Relaxed surfaces of Zr4GaSi7 (Imm2)

Miller indices refer to the conventional cell with roughly a = 7.4 Å, b = 3.7 Å, c = 14.8 Å. A slab's termination, or an adsorbate's site, needn't be the most stable one. Unless it was free, the lattice is the bulk crystal's, which may come from another functional.

A (101) slab (2 Ga, 14 Si and 8 Zr atoms), relaxed in r2SCAN with the first 17 atoms held:
24
Lattice="3.715 0 0 1.8575 8.2748 0 0 0 27.2512" pbc="T T F"
Si 1.858 1.249 6.284
Ga 1.857 4.967 6.743
Zr 1.857 7.754 7.324
Zr 3.715 2.912 7.59
Si 3.715 5.829 8.218
Si 1.857 0.996 8.592
Si 1.858 3.155 9.56
Si 1.858 6.592 9.899
Zr 3.715 1.07 10.558
Zr 3.715 4.669 10.854
Si 3.715 7.405 11.524
Si 1.858 2.545 11.909
Si 1.858 4.785 12.842
Ga 1.858 8.219 13.2
Zr 3.715 2.73 13.9
Zr 3.715 6.26 14.173
Si 1.858 0.787 14.862
Si 1.858 4.197 15.217
Si 1.858 6.368 16.151
Si 3.716 1.614 16.546
Zr 3.715 4.393 17.217
Zr 3.715 7.923 17.436
Si 1.858 2.318 18.027
Si 1.857 6.131 18.467

A (101) slab (2 Ga, 14 Si and 8 Zr atoms), relaxed in r2SCAN with the first 17 atoms held:
24
Lattice="3.715 0 0 1.8575 8.2748 0 0 0 27.2512" pbc="T T F"
Si 1.857 6.126 6.291
Si 1.858 2.326 6.733
Zr 3.715 7.929 7.31
Zr 3.715 4.399 7.557
Si 3.716 1.621 8.209
Si 1.857 6.391 8.602
Si 1.858 4.248 9.579
Si 1.858 0.787 9.889
Zr 3.715 6.26 10.578
Zr 3.715 2.73 10.851
Ga 1.858 8.219 11.551
Si 1.858 4.785 11.909
Si 1.858 2.545 12.842
Si 3.715 7.405 13.227
Zr 3.715 4.669 13.897
Zr 3.715 1.07 14.194
Si 1.858 6.592 14.852
Si 1.857 3.182 15.209
Si 1.857 1.009 16.16
Si 3.715 5.832 16.533
Zr 3.715 2.919 17.169
Zr 1.857 7.76 17.426
Ga 1.857 4.978 18.018
Si 1.858 1.25 18.47

A (101) slab with H added as an adsorbate (4 Ga, 1 H, 28 Si and 16 Zr atoms), relaxed in r2SCAN with the first 34 atoms held:
49
Lattice="7.43 0 0 1.8575 8.2748 0 0 0 27.2512" pbc="T T F"
Si 1.857 6.126 6.291
Si 5.572 6.126 6.291
Si 1.858 2.326 6.733
Si 5.573 2.326 6.733
Zr 3.715 7.929 7.31
Zr 7.43 7.929 7.31
Zr 3.715 4.399 7.557
Zr 7.43 4.399 7.557
Si 3.716 1.621 8.209
Si 7.431 1.621 8.209
Si 1.857 6.391 8.602
Si 5.572 6.391 8.602
Si 1.858 4.248 9.579
Si 5.573 4.248 9.579
Si 1.858 0.787 9.889
Si 5.573 0.787 9.889
Zr 3.715 6.26 10.578
Zr 7.43 6.26 10.578
Zr 3.715 2.73 10.851
Zr 7.43 2.73 10.851
Ga 1.858 8.219 11.551
Ga 5.573 8.219 11.551
Si 1.858 4.785 11.909
Si 5.573 4.785 11.909
Si 1.858 2.545 12.842
Si 5.573 2.545 12.842
Si 3.715 7.405 13.227
Si 7.43 7.405 13.227
Zr 3.715 4.669 13.897
Zr 7.43 4.669 13.897
Zr 3.715 1.07 14.194
Zr 7.43 1.07 14.194
Si 1.858 6.592 14.852
Si 5.573 6.592 14.852
Si 1.857 3.158 15.194
Si 5.571 3.178 15.219
Si 1.857 0.995 16.164
Si 5.57 0.998 16.161
Si 3.702 5.824 16.501
Si 7.436 5.82 16.506
Zr 3.705 2.914 17.177
Zr 7.436 2.911 17.182
Zr 5.574 7.749 17.419
Zr 1.856 7.74 17.46
Ga 1.864 4.937 18.045
Ga 5.561 4.982 18.036
Si 1.861 1.238 18.476
Si 5.567 1.26 18.469
H 1.856 6.297 19.015

A (101) slab with H added as an adsorbate (4 Ga, 1 H, 28 Si and 16 Zr atoms), relaxed in r2SCAN with the first 34 atoms held:
49
Lattice="7.43 0 0 1.8575 8.2748 0 0 0 27.2512" pbc="T T F"
Si 1.858 1.249 6.284
Si 5.573 1.249 6.284
Ga 1.857 4.967 6.743
Ga 5.572 4.967 6.743
Zr 1.857 7.754 7.324
Zr 5.572 7.754 7.324
Zr 3.715 2.912 7.59
Zr 7.43 2.912 7.59
Si 3.715 5.829 8.218
Si 7.43 5.829 8.218
Si 1.857 0.996 8.592
Si 5.572 0.996 8.592
Si 1.858 3.155 9.56
Si 5.573 3.155 9.56
Si 1.858 6.592 9.899
Si 5.573 6.592 9.899
Zr 3.715 1.07 10.558
Zr 7.43 1.07 10.558
Zr 3.715 4.669 10.854
Zr 7.43 4.669 10.854
Si 3.715 7.405 11.524
Si 7.43 7.405 11.524
Si 1.858 2.545 11.909
Si 5.573 2.545 11.909
Si 1.858 4.785 12.842
Si 5.573 4.785 12.842
Ga 1.858 8.219 13.2
Ga 5.573 8.219 13.2
Zr 3.715 2.73 13.9
Zr 7.43 2.73 13.9
Zr 3.715 6.26 14.173
Zr 7.43 6.26 14.173
Si 1.858 0.787 14.862
Si 5.573 0.787 14.862
Si 1.859 4.233 15.214
Si 5.573 4.22 15.218
Si 5.576 6.405 16.145
Si 1.856 6.398 16.154
Si 3.745 1.641 16.543
Si 7.405 1.644 16.548
Zr 3.733 4.44 17.229
Zr 7.42 4.446 17.232
Zr 3.712 7.96 17.394
Zr 7.428 7.964 17.431
Si 1.857 2.433 17.908
Si 5.566 2.364 18.073
Si 1.865 6.179 18.475
Si 5.567 6.177 18.466
H 1.856 1.36 19.022

A (101) slab with N added as an adsorbate (4 Ga, 1 N, 28 Si and 16 Zr atoms), relaxed in r2SCAN with the first 34 atoms held:
49
Lattice="7.43 0 0 1.8575 8.2748 0 0 0 27.2512" pbc="T T F"
Si 1.857 6.126 6.291
Si 5.572 6.126 6.291
Si 1.858 2.326 6.733
Si 5.573 2.326 6.733
Zr 3.715 7.929 7.31
Zr 7.43 7.929 7.31
Zr 3.715 4.399 7.557
Zr 7.43 4.399 7.557
Si 3.716 1.621 8.209
Si 7.431 1.621 8.209
Si 1.857 6.391 8.602
Si 5.572 6.391 8.602
Si 1.858 4.248 9.579
Si 5.573 4.248 9.579
Si 1.858 0.787 9.889
Si 5.573 0.787 9.889
Zr 3.715 6.26 10.578
Zr 7.43 6.26 10.578
Zr 3.715 2.73 10.851
Zr 7.43 2.73 10.851
Ga 1.858 8.219 11.551
Ga 5.573 8.219 11.551
Si 1.858 4.785 11.909
Si 5.573 4.785 11.909
Si 1.858 2.545 12.842
Si 5.573 2.545 12.842
Si 3.715 7.405 13.227
Si 7.43 7.405 13.227
Zr 3.715 4.669 13.897
Zr 7.43 4.669 13.897
Zr 3.715 1.07 14.194
Zr 7.43 1.07 14.194
Si 1.858 6.592 14.852
Si 5.573 6.592 14.852
Si 1.857 3.143 15.167
Si 5.575 3.184 15.188
Si 1.844 0.989 16.182
Si 5.588 1.021 16.168
Si 3.671 5.833 16.521
Si 7.481 5.806 16.541
Zr 3.678 2.964 17.164
Zr 7.466 2.966 17.158
Zr 5.598 7.8 17.429
Zr 1.842 7.739 17.482
Ga 5.567 5.012 17.999
Si 5.582 1.315 18.475
Si 1.855 1.405 18.575
N 1.864 3.18 18.556
Ga 1.851 5.107 18.615

A (101) slab with N added as an adsorbate (4 Ga, 1 N, 28 Si and 16 Zr atoms), relaxed in r2SCAN with the first 34 atoms held:
49
Lattice="7.43 0 0 1.8575 8.2748 0 0 0 27.2512" pbc="T T F"
Si 1.858 1.249 6.284
Si 5.573 1.249 6.284
Ga 1.857 4.967 6.743
Ga 5.572 4.967 6.743
Zr 1.857 7.754 7.324
Zr 5.572 7.754 7.324
Zr 3.715 2.912 7.59
Zr 7.43 2.912 7.59
Si 3.715 5.829 8.218
Si 7.43 5.829 8.218
Si 1.857 0.996 8.592
Si 5.572 0.996 8.592
Si 1.858 3.155 9.56
Si 5.573 3.155 9.56
Si 1.858 6.592 9.899
Si 5.573 6.592 9.899
Zr 3.715 1.07 10.558
Zr 7.43 1.07 10.558
Zr 3.715 4.669 10.854
Zr 7.43 4.669 10.854
Si 3.715 7.405 11.524
Si 7.43 7.405 11.524
Si 1.858 2.545 11.909
Si 5.573 2.545 11.909
Si 1.858 4.785 12.842
Si 5.573 4.785 12.842
Ga 1.858 8.219 13.2
Ga 5.573 8.219 13.2
Zr 3.715 2.73 13.9
Zr 7.43 2.73 13.9
Zr 3.715 6.26 14.173
Zr 7.43 6.26 14.173
Si 1.858 0.787 14.862
Si 5.573 0.787 14.862
Si 1.837 4.202 15.207
Si 5.592 4.205 15.206
Si 1.827 6.39 16.152
Si 5.607 6.387 16.152
Si 3.736 1.625 16.537
Si 7.428 1.649 16.561
Zr 3.714 4.383 17.161
Zr 7.429 4.376 17.236
Zr 3.723 7.983 17.417
Zr 7.428 7.938 17.474
Si 1.873 2.358 18.048
Si 5.573 2.324 18.068
Si 1.963 6.18 18.576
Si 5.47 6.172 18.577
N 3.717 6.036 18.73

A (101) slab with N added as an adsorbate (4 Ga, 1 N, 28 Si and 16 Zr atoms), relaxed in r2SCAN with the first 34 atoms held:
49
Lattice="7.43 0 0 1.8575 8.2748 0 0 0 27.2512" pbc="T T F"
Si 1.858 1.249 6.284
Si 5.573 1.249 6.284
Ga 1.857 4.967 6.743
Ga 5.572 4.967 6.743
Zr 1.857 7.754 7.324
Zr 5.572 7.754 7.324
Zr 3.715 2.912 7.59
Zr 7.43 2.912 7.59
Si 3.715 5.829 8.218
Si 7.43 5.829 8.218
Si 1.857 0.996 8.592
Si 5.572 0.996 8.592
Si 1.858 3.155 9.56
Si 5.573 3.155 9.56
Si 1.858 6.592 9.899
Si 5.573 6.592 9.899
Zr 3.715 1.07 10.558
Zr 7.43 1.07 10.558
Zr 3.715 4.669 10.854
Zr 7.43 4.669 10.854
Si 3.715 7.405 11.524
Si 7.43 7.405 11.524
Si 1.858 2.545 11.909
Si 5.573 2.545 11.909
Si 1.858 4.785 12.842
Si 5.573 4.785 12.842
Ga 1.858 8.219 13.2
Ga 5.573 8.219 13.2
Zr 3.715 2.73 13.9
Zr 7.43 2.73 13.9
Zr 3.715 6.26 14.173
Zr 7.43 6.26 14.173
Si 1.858 0.787 14.862
Si 5.573 0.787 14.862
Si 1.853 4.205 15.168
Si 5.575 4.217 15.195
Si 1.848 6.371 16.15
Si 5.586 6.37 16.185
Si 3.711 1.595 16.536
Si 7.429 1.603 16.544
Zr 3.686 4.365 17.162
Zr 7.463 4.362 17.173
Zr 3.7 7.886 17.446
Zr 7.438 7.908 17.477
Si 1.857 2.274 18.028
Si 5.571 2.391 18.194
Si 1.846 6.083 18.469
N 5.565 4.078 18.614
Si 5.575 5.861 18.568

A (101) slab (4 Ga, 28 Si and 16 Zr atoms), relaxed in r2SCAN with the first 34 atoms held:
48
Lattice="7.43 0 0 1.8575 8.2748 0 0 0 27.2512" pbc="T T F"
Si 1.857 6.126 6.291
Si 5.572 6.126 6.291
Si 1.858 2.326 6.733
Si 5.573 2.326 6.733
Zr 3.715 7.929 7.31
Zr 7.43 7.929 7.31
Zr 3.715 4.399 7.557
Zr 7.43 4.399 7.557
Si 3.716 1.621 8.209
Si 7.431 1.621 8.209
Si 1.857 6.391 8.602
Si 5.572 6.391 8.602
Si 1.858 4.248 9.579
Si 5.573 4.248 9.579
Si 1.858 0.787 9.889
Si 5.573 0.787 9.889
Zr 3.715 6.26 10.578
Zr 7.43 6.26 10.578
Zr 3.715 2.73 10.851
Zr 7.43 2.73 10.851
Ga 1.858 8.219 11.551
Ga 5.573 8.219 11.551
Si 1.858 4.785 11.909
Si 5.573 4.785 11.909
Si 1.858 2.545 12.842
Si 5.573 2.545 12.842
Si 3.715 7.405 13.227
Si 7.43 7.405 13.227
Zr 3.715 4.669 13.897
Zr 7.43 4.669 13.897
Zr 3.715 1.07 14.194
Zr 7.43 1.07 14.194
Si 1.858 6.592 14.852
Si 5.573 6.592 14.852
Si 1.857 3.183 15.212
Si 5.572 3.186 15.215
Si 1.856 1.01 16.163
Si 5.571 1.011 16.163
Si 3.711 5.831 16.534
Si 7.426 5.831 16.534
Zr 3.712 2.918 17.175
Zr 7.429 2.918 17.175
Zr 1.858 7.76 17.428
Zr 5.574 7.759 17.429
Ga 1.853 4.98 18.03
Ga 5.567 4.98 18.033
Si 1.858 1.246 18.474
Si 5.573 1.247 18.474
